Relaxed structures: Pnnm In4Se3(010) on R-3 Ba2BiSbO6(10-14)

2 cells of In4Se3(010) on 2 of Ba2BiSbO6(10-14), with [001] along [20-2-1]; the film is strained by +4.5% and −1.9% in the plane and −1.8% along its normal. The learned potential PET-MAD placed the film on the substrate, for up to three pairs of terminations. DFT then relaxed up to 6 Å on each side of the interface, with the rest of the substrate held and the rest of the film rigid, and the same atoms of each slab alone.

The interface (24 Ba, 12 Bi, 48 In, 72 O, 12 Sb and 36 Se atoms), relaxed in r2SCAN+rVV10:
204
Lattice="0 8.5422 0 -12.1319 0 0 0 0 57.6" pbc="T T F"
O -11.396 4.128 7.198
O -5.33 4.128 7.198
O -7.76 8.415 7.221
O -1.694 8.415 7.221
Bi -9.557 4.116 8.065
Bi -3.491 4.116 8.065
Ba -6.375 1.985 8.19
Ba -0.309 1.985 8.19
Ba -6.43 6.211 8.227
Ba -0.364 6.211 8.227
O -9.432 1.833 8.442
O -3.366 1.833 8.442
Sb -9.206 8.392 8.448
Sb -3.14 8.392 8.448
O -9.281 6.399 8.471
O -3.215 6.399 8.471
O -11.082 8.336 9.021
O -5.016 8.336 9.021
O -7.329 3.992 9.741
O -1.263 3.992 9.741
O -10.472 4.204 10.045
O -4.406 4.204 10.045
O -8.178 8.436 10.107
O -2.112 8.436 10.107
Sb -6.074 4.117 11.228
Sb -0.008 4.117 11.228
O -6.267 6.109 11.236
O -0.201 6.109 11.236
O -11.905 2.135 11.308
Ba -9.134 2.089 11.285
O -5.839 2.135 11.308
Ba -3.068 2.089 11.285
Ba -9.102 6.146 11.291
Ba -3.036 6.146 11.291
Bi -6.111 8.407 11.267
Bi -0.045 8.407 11.267
O -7.604 3.924 12.515
O -1.538 3.924 12.515
O -10.349 8.226 12.717
O -4.283 8.226 12.717
O -10.882 4.332 12.8
O -4.816 4.332 12.8
O -7.561 0.093 13.002
O -1.495 0.093 13.002
O -9.387 1.868 14.241
O -3.321 1.868 14.241
Ba -6.066 2.033 14.253
Ba 0 2.033 14.253
Bi -9.099 4.162 14.262
Bi -3.033 4.162 14.262
Ba -6.066 6.291 14.271
Ba 0 6.291 14.271
O -8.811 6.456 14.282
O -2.745 6.456 14.282
Sb -9.099 8.433 14.262
Sb -3.033 8.433 14.262
O -10.637 8.231 15.522
O -4.571 8.231 15.522
O -7.316 3.991 15.724
O -1.25 3.991 15.724
O -7.849 0.098 15.807
O -1.783 0.098 15.807
O -10.594 4.4 16.009
O -4.528 4.4 16.009
O -6.354 6.175 17.248
O -0.288 6.175 17.248
Ba -9.099 2.056 17.278
Ba -3.033 2.056 17.278
O -11.844 2.221 17.289
O -5.778 2.221 17.289
Sb -6.066 4.198 17.269
Sb 0 4.198 17.269
Ba -9.099 6.34 17.26
Ba -3.033 6.34 17.26
Bi -6.066 8.469 17.269
Bi 0 8.469 17.269
O -7.604 3.996 18.529
O -1.538 3.996 18.529
O -10.349 8.299 18.731
O -4.283 8.299 18.731
O -10.882 4.405 18.814
O -4.816 4.405 18.814
O -7.561 0.165 19.016
O -1.495 0.165 19.016
O -9.336 1.956 20.239
Ba -6.028 2.018 20.242
Bi -9.122 4.234 20.202
Ba -6.046 6.45 20.242
Ba -12.111 2.014 20.295
O -3.262 1.95 20.253
Bi -2.955 4.226 20.279
O -8.865 6.519 20.28
O -2.835 6.522 20.31
Ba -0.001 6.468 20.308
Sb -9.082 8.512 20.279
Sb -3.024 8.511 20.309
O -1.009 4.178 21.489
O -10.64 8.388 21.541
O -4.691 8.409 21.503
O -7.152 4.147 21.556
O -7.822 0.107 21.774
O -1.755 0.091 21.806
O -10.341 4.343 22.245
O -4.192 4.332 22.405
Ba -8.945 2.16 23.135
O -11.836 2.264 23.134
Sb -6.005 4.228 23.1
O -12.085 6.256 23.108
Ba -8.879 6.401 23.128
O -5.775 2.28 23.189
Sb -12.113 4.255 23.201
O -6.04 6.194 23.159
Ba -2.821 2.081 23.348
Ba -2.753 6.434 23.324
Bi -11.76 8.532 23.499
Bi -5.717 8.511 23.473
O -1.587 4.192 24.256
O -3.904 8.482 24.355
O -7.418 4.166 24.456
O -9.814 8.516 24.49
Se -10.769 4.393 25.597
In -8.348 0.042 26.132
Se -0.885 0.117 26.213
In -7.195 4.286 26.632
In -11.91 2.403 27.006
In -11.9 6.38 27.031
Se -9.422 2.138 28.043
Se -9.423 6.609 28.072
In -1.166 2.405 29.42
In -1.174 6.394 29.43
In -9.444 4.364 29.755
In -9.536 0.114 29.867
Se -5.868 2.215 29.921
Se -5.876 6.532 29.922
Se -12.084 0.126 30.525
Se -11.893 4.397 30.758
In -3.489 2.238 30.991
In -3.5 6.511 30.995
In -7.028 4.372 31.135
In -7.107 0.105 31.188
Se -3.303 0.107 32.672
Se -3.303 4.378 32.672
Se -9.418 2.247 32.98
In -0.185 2.345 32.995
Se -9.418 6.519 32.98
In -0.185 6.616 32.995
In -5.827 0.088 33.636
In -5.827 4.359 33.636
In -9.287 0.112 34.592
In -9.287 4.383 34.592
In -2.803 2.112 35.236
Se -5.706 2.224 35.245
In -2.803 6.383 35.236
Se -5.706 6.495 35.245
Se -11.81 0.083 35.568
Se -11.81 4.354 35.568
In -7.843 0.142 36.956
In -7.843 4.413 36.956
In -11.648 2.22 37.256
In -11.648 6.491 37.256
Se -3.127 0.112 37.618
Se -3.127 4.383 37.618
Se -9.19 2.254 38.203
Se -9.19 6.525 38.203
In -5.584 0.091 38.566
In -5.584 4.362 38.566
In -1.778 2.252 38.862
In -1.778 6.523 38.862
Se -5.739 2.228 40.253
Se -5.739 6.499 40.253
Se -11.758 0.089 40.574
In -8.864 4.254 40.588
Se -11.758 4.36 40.574
In -8.864 8.525 40.588
In -3.215 2.245 41.229
In -3.215 6.516 41.229
In -11.89 2.225 42.184
In -11.89 6.496 42.184
Se -3.347 0.111 42.839
In -6.252 0.202 42.818
Se -3.347 4.383 42.839
In -6.252 4.473 42.818
Se -9.367 2.246 43.158
Se -9.367 6.517 43.158
In -1.017 2.246 44.647
In -1.017 6.517 44.647
In -9.581 0.106 44.843
In -9.581 4.377 44.843
Se -5.956 2.259 45.212
Se -5.956 6.53 45.212
Se -11.975 0.109 45.886
Se -11.975 4.38 45.886
In -3.435 2.249 46.012
In -3.435 6.52 46.012
In -7.266 0.123 46.421
In -7.266 4.394 46.421
Se -3.353 0.115 47.779
Se -3.353 4.387 47.779
In -5.885 0.119 48.83
In -5.885 4.39 48.83
In -2.781 2.251 50.017
In -2.781 6.522 50.017
Se -5.645 2.255 50.385
Se -5.645 6.526 50.385

The strained slab of Pnnm In4Se3(010) alone (48 In and 36 Se atoms), relaxed in r2SCAN+rVV10:
84
Lattice="0 8.5422 0 -12.1319 0 0 0 0 38.4" pbc="T T F"
Se -11.697 0.127 6.735
Se -11.697 4.398 6.735
In -8.848 0.127 7.083
In -8.848 4.398 7.083
In -11.915 2.262 8.29
In -11.914 6.533 8.29
Se -9.369 2.261 9.315
Se -9.369 6.532 9.315
In -1.166 2.271 10.691
In -1.166 6.542 10.691
In -9.458 0.127 11.082
In -9.458 4.398 11.082
Se -5.852 2.247 11.222
Se -5.851 6.519 11.221
Se -11.969 0.134 11.88
Se -11.969 4.405 11.881
In -3.471 2.251 12.285
In -3.471 6.522 12.285
In -7.043 0.11 12.454
In -7.043 4.382 12.454
Se -3.275 0.12 13.961
Se -3.275 4.391 13.961
Se -9.391 2.26 14.27
In -0.158 2.358 14.284
Se -9.391 6.531 14.27
In -0.158 6.629 14.284
In -5.8 0.1 14.926
In -5.8 4.372 14.926
In -9.259 0.124 15.881
In -9.259 4.395 15.881
In -2.776 2.125 16.525
Se -5.679 2.236 16.535
In -2.776 6.396 16.525
Se -5.679 6.508 16.535
Se -11.782 0.095 16.858
Se -11.782 4.366 16.858
In -7.816 0.154 18.245
In -7.816 4.426 18.245
In -11.62 2.232 18.545
In -11.62 6.504 18.545
Se -3.099 0.125 18.907
Se -3.099 4.396 18.907
Se -9.162 2.267 19.493
Se -9.162 6.538 19.493
In -5.556 0.104 19.855
In -5.556 4.375 19.855
In -1.75 2.264 20.151
In -1.75 6.536 20.151
Se -5.712 2.241 21.543
Se -5.712 6.512 21.543
Se -11.73 0.102 21.863
In -8.836 4.267 21.877
Se -11.73 4.373 21.863
In -8.836 8.538 21.877
In -3.188 2.258 22.518
In -3.188 6.529 22.518
In -11.863 2.238 23.473
In -11.863 6.509 23.473
Se -3.32 0.124 24.128
In -6.225 0.214 24.108
Se -3.32 4.395 24.128
In -6.225 4.486 24.108
Se -9.34 2.259 24.447
Se -9.34 6.53 24.447
In -0.99 2.258 25.936
In -0.99 6.529 25.936
In -9.553 0.119 26.132
In -9.553 4.39 26.132
Se -5.929 2.272 26.501
Se -5.929 6.543 26.501
Se -11.948 0.122 27.175
Se -11.948 4.393 27.175
In -3.407 2.262 27.302
In -3.407 6.533 27.302
In -7.239 0.135 27.711
In -7.239 4.406 27.711
Se -3.326 0.128 29.068
Se -3.326 4.399 29.068
In -5.858 0.132 30.12
In -5.858 4.403 30.12
In -2.754 2.264 31.306
In -2.754 6.535 31.306
Se -5.618 2.268 31.674
Se -5.618 6.539 31.674

The interface (24 Ba, 12 Bi, 48 In, 72 O, 12 Sb and 36 Se atoms), relaxed in r2SCAN+rVV10:
204
Lattice="0 8.5422 0 -12.1319 0 0 0 0 57.6" pbc="T T F"
O -6.736 4.119 7.13
O -0.67 4.119 7.13
O -10.437 8.339 7.174
O -4.371 8.339 7.174
Bi -8.584 4.129 7.973
Bi -2.518 4.129 7.973
Ba -11.736 2.036 8.213
Ba -5.67 2.036 8.213
Ba -11.808 6.267 8.215
Ba -5.742 6.267 8.215
O -8.939 1.845 8.404
O -2.873 1.845 8.404
O -8.7 6.407 8.396
O -2.634 6.407 8.396
Sb -8.976 8.389 8.389
Sb -2.91 8.389 8.389
O -7.116 8.485 9.005
O -1.05 8.485 9.005
O -7.619 4.008 9.891
O -1.553 4.008 9.891
O -10.742 4.275 9.898
O -4.676 4.275 9.898
O -10.033 8.314 10.025
O -3.967 8.314 10.025
Ba -9.091 2.074 11.244
Ba -3.025 2.074 11.244
Sb -6.085 4.146 11.241
Sb -0.019 4.146 11.241
Ba -9.085 6.1 11.245
Ba -3.019 6.1 11.245
O -11.905 2.156 11.263
O -5.839 2.156 11.263
O -6.31 6.135 11.283
O -0.244 6.135 11.283
Bi -12.043 8.407 11.273
Bi -5.977 8.407 11.273
O -7.604 3.924 12.526
O -1.538 3.924 12.526
O -10.349 8.226 12.728
O -4.283 8.226 12.728
O -10.882 4.332 12.811
O -4.816 4.332 12.811
O -7.561 0.093 13.014
O -1.495 0.093 13.014
O -9.387 1.868 14.253
O -3.321 1.868 14.253
Ba -6.066 2.033 14.264
Ba 0 2.033 14.264
Bi -9.099 4.162 14.273
Bi -3.033 4.162 14.273
Ba -6.066 6.291 14.283
Ba 0 6.291 14.283
O -8.811 6.456 14.294
O -2.745 6.456 14.294
Sb -9.099 8.433 14.273
Sb -3.033 8.433 14.273
O -10.637 8.231 15.533
O -4.571 8.231 15.533
O -7.316 3.991 15.735
O -1.25 3.991 15.735
O -7.849 0.098 15.818
O -1.783 0.098 15.818
O -10.594 4.4 16.021
O -4.528 4.4 16.021
Ba -9.099 2.056 17.29
Ba -3.033 2.056 17.29
O -11.844 2.221 17.301
O -5.778 2.221 17.301
Sb -6.066 4.198 17.28
Sb 0 4.198 17.28
O -6.354 6.175 17.26
O -0.288 6.175 17.26
Ba -9.099 6.34 17.271
Ba -3.033 6.34 17.271
Bi -6.066 8.469 17.28
Bi 0 8.469 17.28
O -7.604 3.996 18.54
O -1.538 3.996 18.54
O -10.349 8.299 18.742
O -4.283 8.299 18.742
O -10.882 4.405 18.825
O -4.816 4.405 18.825
O -7.561 0.165 19.028
O -1.495 0.165 19.028
Bi -3.061 4.219 20.217
O -9.332 1.94 20.289
O -3.295 1.938 20.278
Ba -6.112 2.051 20.31
Bi -9.222 4.223 20.301
O -8.862 6.511 20.311
Ba -6.094 6.509 20.298
O -2.783 6.498 20.278
Ba -0.003 6.495 20.35
Sb -9.085 8.496 20.316
Sb -3.03 8.489 20.288
Ba -0.021 2.031 20.378
O -11.087 4.321 21.595
O -4.468 8.337 21.613
O -7.569 0.119 21.685
O -1.65 0.105 21.736
O -4.934 4.359 21.667
O -10.509 8.371 21.663
O -1.768 4.107 22.262
O -7.921 4.094 22.423
Ba -3.191 6.321 23.136
Ba -3.267 2.072 23.158
O -0.03 2.216 23.175
Sb -6.132 4.259 23.172
O -6.432 6.206 23.2
O -0.327 6.215 23.181
O -6.053 2.292 23.251
Sb -0.027 4.222 23.277
Ba -9.335 6.386 23.339
Ba -9.4 2.036 23.364
Bi -6.467 8.502 23.566
Bi -0.416 8.486 23.598
O -10.548 4.301 24.328
O -4.748 4.388 24.543
O -8.276 8.524 24.454
O -2.358 8.501 24.566
Se -1.398 4.075 25.637
In -3.829 8.418 26.207
Se -11.296 8.353 26.294
In -4.976 4.203 26.715
In -0.274 2.094 27.105
In -0.261 6.056 27.076
Se -2.753 1.859 28.13
Se -2.756 6.317 28.101
In -11 2.097 29.503
In -11.001 6.079 29.485
In -2.73 4.099 29.83
In -2.638 8.351 29.928
Se -6.301 1.906 29.983
Se -6.304 6.224 29.984
Se -0.09 8.351 30.581
Se -0.28 4.096 30.825
In -8.675 1.929 31.063
In -8.68 6.202 31.059
In -5.151 4.064 31.2
In -5.067 8.335 31.252
Se -8.87 4.07 32.738
Se -8.87 8.341 32.738
Se -2.754 1.939 33.047
Se -2.754 6.21 33.047
In -11.987 2.037 33.061
In -11.987 6.308 33.061
In -6.345 4.051 33.703
In -6.345 8.322 33.703
In -2.885 4.074 34.658
In -2.885 8.345 34.658
In -9.369 1.804 35.302
Se -6.466 1.915 35.312
In -9.369 6.075 35.302
Se -6.466 6.187 35.312
Se -0.363 4.045 35.634
Se -0.363 8.316 35.634
In -4.33 4.105 37.022
In -4.33 8.376 37.022
In -0.525 1.911 37.322
In -0.525 6.183 37.322
Se -9.046 4.075 37.684
Se -9.046 8.346 37.684
Se -2.983 1.946 38.27
Se -2.983 6.217 38.27
In -6.589 4.054 38.632
In -6.589 8.325 38.632
In -10.395 1.943 38.928
In -10.395 6.215 38.928
Se -6.433 1.92 40.32
Se -6.433 6.191 40.32
Se -0.415 4.052 40.64
Se -0.415 8.323 40.64
In -3.309 3.946 40.654
In -3.309 8.217 40.654
In -8.957 1.937 41.295
In -8.957 6.208 41.295
In -0.282 1.917 42.25
In -0.282 6.188 42.25
Se -8.825 4.074 42.905
In -5.92 4.165 42.885
Se -8.825 8.345 42.905
In -5.92 8.436 42.885
Se -2.805 1.938 43.224
Se -2.805 6.209 43.224
In -11.155 1.937 44.713
In -11.155 6.208 44.713
In -2.592 4.069 44.909
In -2.592 8.34 44.909
Se -6.216 1.951 45.278
Se -6.216 6.222 45.278
Se -0.197 4.072 45.952
Se -0.197 8.343 45.952
In -8.738 1.94 46.079
In -8.738 6.212 46.079
In -4.906 4.085 46.488
In -4.906 8.357 46.488
Se -8.819 4.078 47.845
Se -8.819 8.349 47.845
In -6.287 4.082 48.897
In -6.287 8.353 48.897
In -9.391 1.943 50.083
In -9.391 6.214 50.083
Se -6.527 1.946 50.451
Se -6.527 6.218 50.451
